Relaxed structures from a DFT study of gaseous NbI3; name: niobium triiodide

They can include metastable forms and fragments. An ion may have rearranged or come apart. Learned potentials proposed many of the starting structures.

The neutral form of NbI3 (3 I and 1 Nb atoms, triplet), relaxed in ωB97X-D3(BJ):
4
pbc="F F F"
Nb 0.013 0.047 -0.055
I 0.514 1.612 -2.052
I 1.777 -0.597 1.746
I -2.304 -1.062 0.361

The cation of NbI3 (3 I and 1 Nb atoms, charge +1, doublet), relaxed in ωB97X-D3(BJ):
4
pbc="F F F"
Nb 0.01 -0.032 -0.021
I 0.468 1.54 -1.928
I 1.811 -0.505 1.668
I -2.289 -1.003 0.281

The anion of NbI3 (3 I and 1 Nb atoms, charge -1, quartet), relaxed in ωB97X-D3(BJ):
4
pbc="F F F"
Nb 0.071 -0.189 -0.141
I 0.477 1.757 -1.974
I 1.912 -0.537 1.809
I -2.46 -1.032 0.305
